Relaxed crystal structures

BiSiTe3 (P-31m), relaxed in r2SCAN+rVV10:
{"group": "P-31m", "cell": {"a": 7.294, "c": 7.306}, "sites": [["Bi", "2c", "1/3", "2/3", 0], ["Si", "2e", 0, 0, 0.1584], ["Te", "6k", 0.3265, 0, 0.2725]]}

Pb2P2S6 (P21/c), relaxed in r2SCAN+rVV10:
{"group": "P2_1/c", "cell": {"a": 6.643, "b": 7.458, "c": 11.334, "beta": 124.25}, "sites": [["Pb", "4e", 0.2139, 0.1166, 0.2515], ["P", "4e", 0.1284, 0.6099, 0.0657], ["S", "4e", 0.0953, 0.1974, 0.9424], ["S", "4e", 0.2813, 0.6938, 0.9627], ["S", "4e", 0.3661, 0.5045, 0.2611]]}
